Relaxed structures from a DFT study of Al on Ge's site next to interstitial O in Ge (Fd-3m); at the measured lattice

They can include metastable forms, forms that only their symmetry keeps from distorting, and reference structures, such as a clean host or a free molecule. Many lattices were held, and may come from another functional. Learned potentials proposed many of the starting structures, and made any amorphous part.

A supercell with the defect (1 Al, 215 Ge and 1 O atoms, charge -1), relaxed in r2SCAN:
217
Lattice="-16.9712 0.0001 0 -0.0001 16.9732 0 0 0 -16.9735" pbc="T T T"
Ge -10.591 0.71 -16.264
Ge -4.953 0.702 -16.278
Ge -7.777 3.543 -16.278
Ge -2.119 3.537 -16.257
Ge -13.426 3.552 -16.262
Ge -4.944 6.348 -16.257
Ge -16.273 6.365 -16.275
Ge -10.605 6.381 -16.274
Ge -13.445 9.2 -16.279
Ge -7.771 9.212 -16.264
Ge -2.141 9.187 -16.272
Ge -16.253 12.028 -16.252
Ge -10.598 12.023 -16.266
Ge -4.932 12.017 -16.272
Ge -7.767 14.843 -16.273
Ge -13.419 14.858 -16.253
Ge -16.248 0.728 -16.249
Ge -2.099 14.958 -16.157
Ge -12.011 2.128 -14.854
Ge -6.367 2.121 -14.869
Ge -14.849 4.966 -14.853
Ge -9.194 4.959 -14.867
Ge -12.028 7.79 -14.865
Ge -6.359 7.781 -14.862
Ge -0.72 7.778 -14.862
Ge -6.349 13.431 -14.86
Ge -9.178 16.263 -14.859
Ge -0.698 2.135 -14.837
Ge -3.54 4.938 -14.84
Ge -14.841 10.621 -14.846
Ge -9.192 10.61 -14.847
Ge -3.527 10.613 -14.843
Ge -12.004 13.444 -14.846
Ge -0.696 13.451 -14.832
Ge -14.838 16.274 -14.84
Ge -3.54 16.336 -14.789
Ge -7.781 6.366 -13.451
Ge -13.427 0.716 -13.428
Ge -7.775 0.708 -13.445
Ge -2.112 0.742 -13.394
Ge -10.603 3.545 -13.441
Ge -4.953 3.518 -13.437
Ge -16.26 3.551 -13.427
Ge -13.439 6.38 -13.44
Ge -2.126 6.36 -13.433
Ge -16.276 9.199 -13.448
Ge -10.619 9.199 -13.446
Ge -4.948 9.189 -13.437
Ge -13.441 12.038 -13.439
Ge -7.775 12.028 -13.438
Ge -2.12 12.031 -13.424
Ge -16.255 14.857 -13.419
Ge -10.594 14.858 -13.432
Ge -4.948 14.853 -13.432
Ge -14.85 2.127 -12.014
Ge -9.192 2.121 -12.031
Ge -3.536 2.136 -12
Ge -6.37 4.943 -12.038
Ge -12.028 4.956 -12.032
Ge -0.709 4.959 -12.01
Ge -14.862 7.789 -12.031
Ge -9.201 7.776 -12.039
Ge -3.537 7.775 -12.02
Ge -12.041 10.612 -12.045
Ge -6.367 10.606 -12.028
Ge -0.711 10.607 -12.016
Ge -14.847 13.443 -12.005
Ge -9.185 13.441 -12.02
Ge -3.539 13.441 -12.009
Ge -12.015 16.267 -12.017
Ge -6.367 16.269 -12.026
Ge -0.706 16.267 -12.006
Ge -16.264 0.707 -10.593
Ge -10.604 0.709 -10.604
Ge -4.95 0.702 -10.607
Ge -13.439 3.543 -10.605
Ge -7.78 3.528 -10.612
Ge -2.121 3.535 -10.595
Ge -16.271 6.381 -10.603
Ge -10.615 6.363 -10.616
Ge -4.96 6.35 -10.62
Ge -13.443 9.198 -10.621
Ge -7.791 9.187 -10.623
Ge -2.131 9.193 -10.599
Ge -16.268 12.02 -10.598
Ge -10.643 12.028 -10.643
Ge -4.959 12.016 -10.602
Ge -2.123 14.849 -10.591
Ge -13.435 14.858 -10.593
Ge -7.773 14.855 -10.603
Ge -9.25 10.603 -9.254
Ge -12.028 2.12 -9.194
Ge -6.367 2.111 -9.195
Ge -0.713 2.114 -9.181
Ge -9.201 4.943 -9.205
Ge -3.543 4.939 -9.203
Ge -14.863 4.956 -9.197
Ge -12.035 7.776 -9.204
Ge -6.371 7.769 -9.211
Ge -0.709 7.79 -9.181
Ge -14.843 10.608 -9.196
Ge -3.546 10.604 -9.184
Ge -12.02 13.441 -9.189
Ge -6.367 13.438 -9.19
Ge -0.715 13.426 -9.178
Ge -14.857 16.262 -9.179
Ge -9.189 16.267 -9.191
Ge -3.546 16.264 -9.189
Ge -7.866 12.024 -7.86
Ge -13.448 0.709 -7.775
Ge -7.772 0.694 -7.772
Ge -2.125 0.693 -7.769
Ge -16.276 3.54 -7.779
Ge -10.611 3.527 -7.781
Ge -4.953 3.52 -7.78
Ge -2.136 6.347 -7.799
Ge -13.449 6.363 -7.781
Ge -7.79 6.356 -7.789
Ge -16.261 9.212 -7.772
Ge -10.621 9.186 -7.792
Ge -4.971 9.179 -7.79
Ge -13.44 12.028 -7.775
Ge -2.132 12.014 -7.76
Ge -16.273 14.843 -7.766
Ge -4.935 14.839 -7.767
Ge -10.609 14.858 -7.775
Ge -6.485 10.602 -6.489
Ge -14.867 2.121 -6.367
Ge -9.19 2.113 -6.369
Ge -3.536 2.111 -6.359
Ge -12.032 4.942 -6.373
Ge -6.37 4.941 -6.375
Ge -0.717 4.953 -6.367
Ge -14.857 7.78 -6.363
Ge -9.208 7.769 -6.373
Ge -3.53 7.757 -6.393
Ge -12.024 10.605 -6.371
Ge -14.856 13.432 -6.35
Ge -9.194 13.443 -6.369
Ge -6.36 16.249 -6.361
Ge -12.025 16.273 -6.368
Ge -0.72 10.59 -6.348
Ge -3.572 13.397 -6.34
Ge -0.727 16.24 -6.347
Ge -5.09 11.946 -5.086
Ge -16.276 0.7 -4.95
Ge -10.607 0.705 -4.951
Ge -13.435 3.518 -4.953
Ge -7.777 3.522 -4.952
Ge -10.618 6.349 -4.958
Ge -4.964 6.364 -4.963
Ge -2.129 9.143 -4.972
Ge -7.789 9.178 -4.97
Ge -10.605 12.017 -4.958
Ge -4.945 0.688 -4.945
Ge -2.127 3.534 -4.948
Ge -16.255 6.346 -4.946
Ge -13.435 9.188 -4.949
Ge -16.268 12.018 -4.931
Ge -7.772 14.841 -4.934
Ge -2.128 14.809 -4.92
Ge -13.43 14.856 -4.947
Al -3.736 10.472 -3.737
Ge -0.704 7.763 -3.563
Ge -6.342 13.399 -3.575
Ge -11.997 2.136 -3.537
Ge -6.354 2.113 -3.538
Ge -0.704 2.125 -3.533
Ge -14.836 4.938 -3.542
Ge -9.2 4.937 -3.544
Ge -3.54 4.961 -3.547
Ge -12.014 7.776 -3.54
Ge -6.394 7.751 -3.531
Ge -14.835 10.613 -3.53
Ge -9.181 10.607 -3.549
Ge -12.007 13.442 -3.539
Ge -0.552 13.567 -3.504
Ge -14.784 16.336 -3.54
Ge -9.188 16.268 -3.546
Ge -3.523 16.257 -3.524
O -3.049 11.861 -3.059
Ge -13.393 0.745 -2.111
Ge -7.767 0.695 -2.124
Ge -2.115 0.711 -2.112
Ge -16.257 3.536 -2.119
Ge -10.596 3.536 -2.12
Ge -4.946 3.538 -2.128
Ge -7.802 6.347 -2.133
Ge -13.433 6.361 -2.126
Ge -2.127 6.372 -2.125
Ge -4.977 9.142 -2.132
Ge -16.269 9.187 -2.142
Ge -10.598 9.196 -2.132
Ge -13.425 12.033 -2.116
Ge -7.761 12.016 -2.13
Ge -4.922 14.808 -2.129
Ge -10.592 14.851 -2.12
Ge -16.154 14.96 -2.098
Ge -1.855 12.363 -1.861
Ge -14.834 2.136 -0.7
Ge -9.178 2.118 -0.715
Ge -3.532 2.128 -0.705
Ge -0.715 4.95 -0.717
Ge -12.009 4.959 -0.711
Ge -6.363 4.956 -0.719
Ge -14.858 7.779 -0.721
Ge -9.181 7.791 -0.711
Ge -3.562 7.767 -0.708
Ge -12.011 10.61 -0.712
Ge -6.346 10.59 -0.723
Ge -0.677 10.591 -0.682
Ge -9.177 13.428 -0.715
Ge -14.831 13.452 -0.695
Ge -6.346 16.239 -0.729
Ge -12.003 16.27 -0.705
Ge -0.685 16.296 -0.687
Ge -3.5 13.563 -0.559

A supercell with the defect (216 Ge and 1 O atoms), relaxed in r2SCAN:
217
Lattice="-16.9712 0.0001 0 -0.0001 16.9732 0 0 0 -16.9735" pbc="T T T"
Ge -16.254 0.717 -16.259
Ge -10.585 0.735 -16.26
Ge -4.956 0.711 -16.265
Ge -13.439 3.549 -16.263
Ge -7.793 3.533 -16.261
Ge -2.124 3.534 -16.271
Ge -4.988 6.319 -16.27
Ge -16.276 6.369 -16.279
Ge -10.621 6.375 -16.264
Ge -2.23 9.112 -16.282
Ge -13.468 9.232 -16.258
Ge -7.788 9.187 -16.266
Ge -10.602 12.028 -16.253
Ge -4.968 12.018 -16.269
Ge -7.782 14.859 -16.264
Ge -2.124 14.864 -16.275
Ge -13.367 14.92 -16.245
Ge -15.97 12.25 -16.004
Ge -12.017 2.138 -14.852
Ge -6.357 2.135 -14.852
Ge -0.702 2.13 -14.853
Ge -14.855 4.968 -14.859
Ge -9.203 4.96 -14.857
Ge -3.523 4.958 -14.856
Ge -12.04 7.798 -14.867
Ge -6.369 7.77 -14.861
Ge -0.704 7.806 -14.877
Ge -3.551 10.604 -14.862
Ge -6.371 13.441 -14.853
Ge -3.537 16.271 -14.855
Ge -9.187 10.61 -14.844
Ge -11.991 13.458 -14.831
Ge -0.729 13.476 -14.818
Ge -14.837 16.283 -14.839
Ge -9.18 16.284 -14.846
Ge -14.704 10.661 -14.694
Ge -13.427 0.722 -13.427
Ge -7.764 0.716 -13.431
Ge -2.109 0.7 -13.441
Ge -16.262 3.547 -13.441
Ge -10.607 3.547 -13.432
Ge -4.932 3.536 -13.44
Ge -13.441 6.379 -13.444
Ge -7.777 6.356 -13.44
Ge -2.109 6.384 -13.448
Ge -16.257 9.225 -13.447
Ge -10.607 9.189 -13.439
Ge -4.959 9.188 -13.441
Ge -7.776 12.023 -13.428
Ge -2.122 12.004 -13.439
Ge -4.948 14.848 -13.441
Ge -16.253 14.866 -13.417
Ge -10.585 14.869 -13.422
Ge -13.315 12.053 -13.315
Ge -14.843 2.139 -12.02
Ge -9.186 2.13 -12.023
Ge -3.522 2.115 -12.03
Ge -6.356 4.944 -12.033
Ge -12.025 4.965 -12.03
Ge -0.703 4.963 -12.033
Ge -14.853 7.796 -12.033
Ge -9.192 7.771 -12.033
Ge -3.532 7.785 -12.031
Ge -11.943 10.603 -11.952
Ge -6.368 10.6 -12.021
Ge -0.696 10.615 -12.014
Ge -9.177 13.445 -12.011
Ge -3.538 13.424 -12.033
Ge -14.83 13.453 -11.999
Ge -12.011 16.279 -12.013
Ge -6.35 16.269 -12.02
Ge -0.694 16.275 -12.01
Ge -16.248 0.71 -10.607
Ge -10.598 0.715 -10.599
Ge -4.934 0.703 -10.607
Ge -13.429 3.549 -10.605
Ge -7.771 3.536 -10.608
Ge -2.114 3.537 -10.623
Ge -16.258 6.372 -10.617
Ge -10.607 6.364 -10.612
Ge -4.949 6.362 -10.622
Ge -13.429 9.194 -10.603
Ge -7.79 9.187 -10.611
Ge -2.122 9.196 -10.611
Ge -16.252 12.027 -10.598
Ge -10.561 12.033 -10.56
Ge -4.954 12.016 -10.608
Ge -2.118 14.838 -10.619
Ge -13.425 14.867 -10.588
Ge -7.763 14.855 -10.598
Ge -12.018 2.129 -9.19
Ge -6.359 2.113 -9.199
Ge -0.706 2.112 -9.213
Ge -9.194 4.948 -9.2
Ge -3.538 4.943 -9.21
Ge -14.849 4.958 -9.198
Ge -12.019 7.775 -9.195
Ge -6.37 7.771 -9.208
Ge -0.709 7.775 -9.205
Ge -14.839 10.608 -9.187
Ge -9.169 10.606 -9.166
Ge -3.538 10.606 -9.196
Ge -12.011 13.443 -9.179
Ge -6.355 13.432 -9.184
Ge -0.703 13.437 -9.193
Ge -14.84 16.278 -9.179
Ge -9.185 16.266 -9.187
Ge -3.527 16.251 -9.2
Ge -13.427 0.713 -7.765
Ge -7.771 0.702 -7.774
Ge -2.117 0.697 -7.79
Ge -16.262 3.512 -7.807
Ge -10.605 3.536 -7.774
Ge -4.951 3.528 -7.787
Ge -13.432 6.362 -7.778
Ge -7.787 6.361 -7.784
Ge -2.127 6.355 -7.795
Ge -16.264 9.183 -7.787
Ge -10.615 9.193 -7.776
Ge -4.962 9.184 -7.794
Ge -13.431 12.024 -7.769
Ge -7.769 12.021 -7.76
Ge -2.122 12.018 -7.781
Ge -4.936 14.842 -7.774
Ge -16.262 14.854 -7.778
Ge -10.6 14.854 -7.763
Ge -14.843 2.133 -6.363
Ge -9.193 2.114 -6.365
Ge -3.539 2.106 -6.375
Ge -6.373 4.941 -6.375
Ge -0.717 4.905 -6.413
Ge -12.021 4.95 -6.361
Ge -14.851 7.773 -6.37
Ge -9.206 7.773 -6.369
Ge -3.551 7.768 -6.385
Ge -12.029 10.602 -6.356
Ge -6.367 10.592 -6.366
Ge -0.711 10.596 -6.375
Ge -14.853 13.438 -6.363
Ge -9.194 13.43 -6.351
Ge -3.523 13.433 -6.354
Ge -6.362 16.25 -6.367
Ge -12.018 16.265 -6.351
Ge -0.7 16.27 -6.366
Ge -16.257 0.711 -4.953
Ge -4.954 0.693 -4.954
Ge -7.787 3.529 -4.95
Ge -2.13 3.52 -4.963
Ge -16.259 6.287 -5.021
Ge -4.963 6.355 -4.96
Ge -7.797 9.187 -4.953
Ge -2.137 9.174 -4.975
Ge -16.271 12.012 -4.96
Ge -4.959 12.009 -4.962
Ge -10.601 0.699 -4.94
Ge -13.427 3.536 -4.939
Ge -10.622 6.369 -4.944
Ge -13.452 9.197 -4.941
Ge -10.62 12.019 -4.941
Ge -13.441 14.848 -4.942
Ge -7.773 14.838 -4.943
Ge -2.109 14.854 -4.941
Ge -0.738 7.659 -3.658
Ge -3.554 4.928 -3.551
Ge -3.55 10.597 -3.556
Ge -12.012 2.12 -3.533
Ge -6.373 2.107 -3.542
Ge -0.708 2.119 -3.546
Ge -14.845 4.95 -3.534
Ge -9.204 4.95 -3.541
Ge -12.035 7.785 -3.53
Ge -6.38 7.771 -3.546
Ge -14.881 10.601 -3.527
Ge -9.204 10.606 -3.533
Ge -12.041 13.425 -3.525
Ge -6.357 13.424 -3.532
Ge -0.688 13.438 -3.535
Ge -9.194 16.248 -3.533
Ge -14.844 16.276 -3.533
Ge -3.532 16.264 -3.533
Ge -16.317 9.048 -2.28
Ge -2.16 12.045 -2.156
Ge -13.427 0.712 -2.113
Ge -7.792 0.7 -2.121
Ge -2.126 0.714 -2.121
Ge -16.266 3.531 -2.129
Ge -10.617 3.546 -2.116
Ge -4.968 3.522 -2.128
Ge -2.143 6.334 -2.143
Ge -13.454 6.384 -2.106
Ge -7.794 6.36 -2.121
Ge -10.624 9.199 -2.115
Ge -4.967 9.181 -2.134
Ge -13.463 12.02 -2.097
Ge -7.787 12.017 -2.12
Ge -10.615 14.839 -2.117
Ge -16.26 14.867 -2.112
Ge -4.954 14.853 -2.118
Ge -0.935 10.314 -0.97
Ge -14.843 2.131 -0.707
Ge -9.19 2.136 -0.713
Ge -3.544 2.125 -0.71
Ge -6.392 4.927 -0.713
Ge -0.713 4.946 -0.72
Ge -12.032 4.965 -0.708
Ge -3.604 7.709 -0.729
Ge -14.888 7.812 -0.716
Ge -9.206 7.782 -0.71
Ge -12.025 10.62 -0.694
Ge -6.373 10.598 -0.714
Ge -9.191 13.439 -0.702
Ge -3.548 13.44 -0.698
Ge -14.77 13.546 -0.692
Ge -11.976 16.303 -0.704
Ge -6.368 16.271 -0.708
Ge -0.703 16.285 -0.705
O -16.505 10.849 0
